Relaxed surfaces of GeSn (Pnnm)

Miller indices refer to the conventional cell with roughly a = 8.7 Å, b = 6.1 Å, c = 4.3 Å. A slab's termination, or an adsorbate's site, needn't be the most stable one. Unless it was free, the lattice is the bulk crystal's, which may come from another functional.

A (010) slab (12 Ge and 12 Sn atoms), relaxed in r2SCAN:
24
Lattice="4.3317 0 0 0 8.652 0 0 0 31.3967" pbc="T T F"
Ge 0 0.488 6.934
Sn 0 6.657 7.93
Sn 2.166 0.997 8.528
Ge 2.166 5.462 8.883
Ge 2.166 3.243 10.044
Sn 2.166 7.66 10.578
Sn 0 3.2 11.624
Ge 0 7.618 12.087
Ge 0 1.098 13.308
Sn 0 5.379 13.477
Sn 2.166 1.159 14.856
Ge 2.166 5.332 15.002
Ge 2.166 3.32 16.394
Sn 2.166 7.493 16.54
Sn 0 3.273 17.919
Ge 0 7.554 18.089
Ge 0 1.034 19.31
Sn 0 5.452 19.773
Sn 2.166 0.992 20.819
Ge 2.166 5.409 21.353
Ge 2.166 3.19 22.514
Sn 2.166 7.655 22.869
Sn 0 1.995 23.467
Ge 0 8.164 24.463

A (100) slab (8 Ge and 8 Sn atoms), relaxed in r2SCAN:
16
Lattice="4.3317 0 0 0 6.1431 0 0 0 29.5019" pbc="T T F"
Ge 0 5.725 6.778
Sn 2.166 4.448 7.675
Sn 0 0.824 9.207
Ge 2.166 2.4 9.361
Ge 2.166 3.721 11.456
Sn 0 5.281 11.517
Sn 2.166 2.19 13.637
Ge 0 0.649 13.703
Ge 0 5.494 15.799
Sn 2.166 3.953 15.865
Sn 0 0.862 17.985
Ge 2.166 2.423 18.046
Ge 2.166 3.744 20.141
Sn 0 5.319 20.295
Sn 2.166 1.695 21.827
Ge 0 0.418 22.724

A (120) slab (32 Ge and 32 Sn atoms), relaxed in r2SCAN:
64
Lattice="8.6634 0 0 4.3317 18.3622 0 0 0 25.3179" pbc="T T F"
Ge 4.291 1.832 7.218
Ge 5.666 14.621 7.207
Ge 11.688 14.649 7.21
Sn 9.156 7.183 7.537
Ge 8.631 1.845 8.147
Sn 3.315 6.734 8.386
Sn 2.266 0.548 8.54
Sn 6.341 0.537 8.499
Sn 6.383 12.431 8.501
Sn 10.873 12.479 8.482
Sn 4.406 4.142 8.822
Sn 8.714 4.546 8.868
Ge 6.415 16.212 9.028
Ge 10.953 16.216 9.048
Ge 4.275 11.053 9.316
Ge 8.645 11.22 9.318
Ge 8.678 8.713 9.837
Ge 4.293 8.661 10.037
Ge 2.206 4.34 10.437
Ge 6.545 4.345 10.405
Sn 8.681 15.677 10.381
Sn 4.37 15.8 10.677
Sn 2.249 1.78 11.127
Sn 6.7 1.807 11.084
Sn 4.335 12.948 11.386
Sn 8.655 12.973 11.42
Sn 6.542 8.338 11.451
Sn 2.084 8.359 11.5
Ge 4.479 1.128 12.347
Ge 6.486 5.838 12.34
Ge 2.159 5.847 12.364
Ge 8.785 1.275 12.611
Ge 8.791 17.075 12.661
Ge 6.489 12.514 12.929
Ge 10.827 12.503 12.902
Ge 4.488 17.221 12.923
Sn 6.545 10.012 13.815
Sn 10.751 9.991 13.768
Sn 4.33 5.406 13.883
Sn 8.652 5.38 13.85
Sn 10.922 16.569 14.14
Sn 6.709 16.541 14.19
Sn 4.368 2.553 14.592
Ge 10.866 14.008 14.831
Sn 8.681 2.677 14.889
Ge 6.544 14.004 14.866
Ge 4.296 9.692 15.231
Ge 8.681 9.642 15.431
Ge 8.651 7.134 15.951
Ge 4.281 7.298 15.952
Ge 2.289 2.134 16.222
Ge 6.414 2.138 16.239
Sn 8.712 13.805 16.403
Sn 4.404 14.212 16.447
Sn 10.919 17.8 16.724
Sn 2.216 5.872 16.786
Sn 6.392 5.917 16.762
Sn 6.332 17.815 16.776
Sn 3.315 11.619 16.883
Ge 8.619 16.505 17.127
Sn 9.157 11.168 17.734
Ge 3.028 3.702 18.058
Ge 5.672 3.729 18.064
Ge 4.279 16.519 18.052

A (011) slab (12 Ge and 12 Sn atoms), relaxed in r2SCAN:
24
Lattice="7.5167 0 0 0 8.652 0 0 0 22.3736" pbc="T T F"
Ge 6.94 1.072 6.803
Ge 3.181 3.254 6.803
Sn 6.83 5.412 7.731
Sn 3.071 7.566 7.731
Ge 4.191 5.196 7.982
Ge 0.433 7.782 7.982
Sn 4.576 1.319 8.07
Sn 0.817 3.007 8.07
Sn 4.287 5.468 10.694
Sn 0.528 7.51 10.694
Ge 4.497 1.024 10.754
Ge 0.738 3.302 10.754
Ge 1.786 5.35 11.62
Ge 5.544 7.628 11.62
Sn 1.996 1.142 11.68
Sn 5.754 3.184 11.68
Sn 1.707 5.645 14.303
Sn 5.465 7.333 14.303
Ge 2.091 0.87 14.391
Ge 5.85 3.456 14.391
Sn 6.97 1.086 14.642
Sn 3.211 3.24 14.642
Ge 6.86 5.398 15.57
Ge 3.101 7.58 15.57

A (210) slab (12 Ge and 12 Sn atoms), relaxed in r2SCAN with the first 8 atoms held:
24
Lattice="4.3317 0 0 0 15.0269 0 0 0 22.4329" pbc="T T F"
Ge 0 1.136 10.743
Ge 2.166 4.939 10.677
Sn 0 8.876 10.808
Sn 2.166 12.591 10.869
Sn 2.166 2.436 11.564
Sn 0 6.151 11.625
Ge 0 13.891 11.69
Ge 2.166 10.088 11.756
Ge 2.166 14.939 6.741
Sn 2.166 7.603 6.87
Ge 0 11.025 7.828
Sn 0 3.685 7.864
Sn 2.166 12.538 7.976
Sn 0 0.831 8.054
Ge 0 8.624 8.127
Ge 2.166 5.196 8.167
Ge 0 6.403 14.306
Ge 2.166 9.831 14.266
Sn 0 14.196 14.379
Sn 2.166 2.489 14.456
Ge 0 4.001 14.604
Sn 0 11.342 14.569
Sn 2.166 7.424 15.563
Ge 2.166 0.088 15.692
